Relaxed structures: C2/m TaSb2(20-1) on I4/mmm Pt2Si(101)

4 cells of TaSb2(20-1) on 7 of Pt2Si(101), with [112] along [10-1]; the film is strained by −3.1% and −4.5% in the plane and +2.8% along its normal. The learned potential PET-MAD placed the film on the substrate, for up to three pairs of terminations. DFT then relaxed up to 6 Å on each side of the interface, with the rest of the substrate held and the rest of the film rigid, and the same atoms of each slab alone.

The interface (56 Pt, 48 Sb, 28 Si and 24 Ta atoms), relaxed in r2SCAN+rVV10:
156
Lattice="0 7.1388 0 -13.7826 3.5694 0 0 0 40.32" pbc="T T F"
Pt -5.91 1.586 6.794
Pt -1.972 1.586 6.794
Pt -11.816 5.156 6.794
Pt -7.878 5.156 6.794
Pt -3.941 5.156 6.794
Pt -0.003 5.156 6.794
Pt -9.848 8.725 6.794
Si -0.001 0.376 7.274
Si -9.846 3.946 7.274
Si -5.908 3.946 7.274
Si -1.97 3.946 7.274
Si -11.815 7.515 7.274
Si -7.877 7.515 7.274
Si -3.939 7.515 7.274
Pt -7.877 2.788 8.234
Pt -3.94 2.788 8.234
Pt -0.002 2.788 8.234
Pt -9.846 6.358 8.234
Pt -5.909 6.358 8.234
Pt -1.971 6.358 8.234
Pt -11.815 9.927 8.234
Pt -0.001 0.417 9.81
Pt -9.846 3.987 9.81
Pt -5.908 3.987 9.81
Pt -1.97 3.987 9.81
Pt -11.814 7.556 9.81
Pt -7.877 7.556 9.81
Pt -3.939 7.556 9.81
Si -7.876 2.768 10.642
Si -3.938 2.768 10.642
Si -0.001 2.768 10.642
Si -9.845 6.337 10.642
Si -5.907 6.337 10.642
Si -1.97 6.337 10.642
Si -11.814 9.907 10.642
Pt -5.907 1.553 11.447
Pt -1.969 1.553 11.447
Pt -11.814 5.122 11.447
Pt -7.876 5.122 11.447
Pt -3.938 5.122 11.447
Pt 0 5.122 11.447
Pt -9.845 8.691 11.447
Pt -7.876 2.639 13.09
Pt -3.938 2.639 13.09
Pt 0 2.639 13.09
Pt -9.845 6.208 13.09
Pt -5.907 6.208 13.09
Pt -1.969 6.208 13.09
Pt -11.814 9.778 13.09
Si -1.999 1.426 13.901
Si -11.811 4.99 13.902
Si -7.86 4.987 13.904
Si -3.941 4.981 13.9
Si -9.837 8.547 13.912
Si -5.915 8.548 13.922
Si -13.772 8.562 13.909
Pt -0.033 0.222 14.699
Pt -5.897 3.733 14.711
Pt -9.834 3.757 14.704
Pt -1.953 3.788 14.728
Pt -7.872 7.33 14.748
Pt -3.967 7.32 14.711
Pt -11.808 7.34 14.757
Pt -2.058 1.354 16.307
Pt -7.839 4.844 16.333
Pt -11.837 4.856 16.304
Pt -3.947 4.912 16.338
Pt -13.761 8.615 16.346
Pt -5.902 8.423 16.407
Pt -9.837 8.533 16.362
Si -0.024 0.178 17.229
Si -5.916 3.63 17.177
Si -9.807 3.699 17.183
Si -1.988 3.816 17.215
Si -7.837 7.206 17.231
Si -3.955 7.218 17.218
Si -11.825 7.385 17.272
Pt -0.027 2.557 17.666
Pt -9.863 6.066 17.723
Pt -3.917 2.522 18.025
Pt -7.853 2.328 18.136
Pt -5.894 5.947 18.052
Pt -1.938 6.153 18.083
Pt -11.746 9.684 18.147
Sb -2.856 0.905 20.084
Sb -9.688 2.727 20.144
Sb -0.32 3.365 20.112
Sb -3.809 4.207 20.111
Sb -6.226 1.889 20.238
Sb -13.141 3.6 20.217
Sb -7.225 5.13 20.161
Sb -10.664 6.055 20.16
Ta -1.602 5.7 21.009
Ta -5.065 6.576 21.033
Ta -8.472 7.478 21.105
Ta -11.913 8.384 21.073
Ta -2.24 3.024 22.188
Ta -9.165 4.825 22.2
Ta -12.591 5.713 22.203
Ta -5.703 3.938 22.25
Sb -1.061 0.62 22.806
Sb -4.469 1.521 22.805
Sb -7.937 2.432 22.805
Sb -11.4 3.31 22.815
Sb -0.038 4.533 23.189
Sb -3.473 5.428 23.176
Sb -6.937 6.33 23.216
Sb -10.384 7.215 23.214
Sb -2.228 3.198 25.191
Sb -5.674 4.09 25.191
Sb -9.119 4.983 25.191
Sb -12.565 5.875 25.191
Sb -1.221 7.082 25.518
Sb -4.667 7.974 25.518
Sb -8.113 8.867 25.518
Sb -11.558 9.759 25.518
Ta -0.01 4.665 26.184
Ta -3.456 5.557 26.184
Ta -6.902 6.449 26.184
Ta -10.347 7.342 26.184
Ta -0.692 2.027 27.378
Ta -4.137 2.92 27.378
Ta -7.583 3.812 27.378
Ta -11.029 4.704 27.378
Sb -2.925 7.639 28.046
Sb -6.371 8.531 28.046
Sb -9.817 9.423 28.046
Sb -13.262 10.316 28.046
Sb -1.918 4.383 28.375
Sb -5.364 5.276 28.375
Sb -8.81 6.168 28.375
Sb -12.255 7.06 28.375
Sb -0.66 2.148 30.309
Sb -4.106 3.04 30.309
Sb -7.552 3.932 30.309
Sb -10.997 4.825 30.309
Sb -3.1 6.945 30.753
Sb -6.545 7.837 30.753
Sb -9.991 8.729 30.753
Sb -13.437 9.622 30.753
Ta -1.887 4.519 31.311
Ta -5.333 5.411 31.311
Ta -8.779 6.303 31.311
Ta -12.224 7.196 31.311
Ta -2.553 1.946 32.435
Ta -5.998 2.838 32.435
Ta -9.444 3.73 32.435
Ta -12.89 4.623 32.435
Sb -1.353 6.608 33.386
Sb -4.798 7.5 33.386
Sb -8.244 8.393 33.386
Sb -11.69 9.285 33.386
Sb -0.347 3.354 33.602
Sb -3.793 4.246 33.602
Sb -7.238 5.139 33.602
Sb -10.684 6.031 33.602

The strained slab of C2/m TaSb2(20-1) alone (48 Sb and 24 Ta atoms), relaxed in r2SCAN+rVV10:
72
Lattice="0 7.1388 0 -13.7826 3.5694 0 0 0 26.88" pbc="T T F"
Sb -0.447 3.263 6.693
Sb -3.893 4.155 6.693
Sb -7.338 5.047 6.693
Sb -10.784 5.94 6.693
Sb -2.855 0.94 6.752
Sb -6.301 1.832 6.751
Sb -9.747 2.724 6.752
Sb -13.192 3.617 6.752
Ta -1.665 5.653 7.723
Ta -5.111 6.546 7.723
Ta -8.556 7.438 7.723
Ta -12.002 8.331 7.723
Ta -2.329 3.056 8.884
Ta -5.775 3.948 8.884
Ta -9.221 4.841 8.884
Ta -12.666 5.733 8.884
Sb -1.108 0.626 9.436
Sb -4.553 1.519 9.436
Sb -7.999 2.411 9.436
Sb -11.445 3.304 9.436
Sb -0.103 4.553 9.861
Sb -3.548 5.445 9.861
Sb -6.994 6.338 9.861
Sb -10.44 7.23 9.861
Sb -2.291 3.22 11.849
Sb -5.736 4.113 11.849
Sb -9.182 5.005 11.849
Sb -12.628 5.897 11.849
Sb -1.284 7.104 12.176
Sb -4.729 7.997 12.176
Sb -8.175 8.889 12.176
Sb -11.621 9.781 12.176
Ta -0.073 4.687 12.842
Ta -3.518 5.579 12.842
Ta -6.964 6.472 12.842
Ta -10.41 7.364 12.842
Ta -0.754 2.049 14.036
Ta -4.2 2.942 14.036
Ta -7.645 3.834 14.036
Ta -11.091 4.726 14.036
Sb -2.988 7.661 14.704
Sb -6.434 8.553 14.704
Sb -9.879 9.445 14.704
Sb -13.325 10.338 14.704
Sb -1.981 4.405 15.033
Sb -5.426 5.298 15.033
Sb -8.872 6.19 15.033
Sb -12.318 7.082 15.033
Sb -0.723 2.17 16.967
Sb -4.169 3.062 16.967
Sb -7.614 3.954 16.967
Sb -11.06 4.847 16.967
Sb -3.162 6.967 17.411
Sb -6.608 7.859 17.411
Sb -10.053 8.752 17.411
Sb -13.499 9.644 17.411
Ta -1.95 4.541 17.97
Ta -5.395 5.433 17.97
Ta -8.841 6.326 17.97
Ta -12.287 7.218 17.97
Ta -2.615 1.968 19.093
Ta -6.061 2.86 19.093
Ta -9.506 3.752 19.093
Ta -12.952 4.645 19.093
Sb -1.415 6.63 20.044
Sb -4.861 7.522 20.044
Sb -8.306 8.415 20.044
Sb -11.752 9.307 20.044
Sb -0.409 3.376 20.26
Sb -3.855 4.268 20.26
Sb -7.301 5.161 20.26
Sb -10.746 6.053 20.26
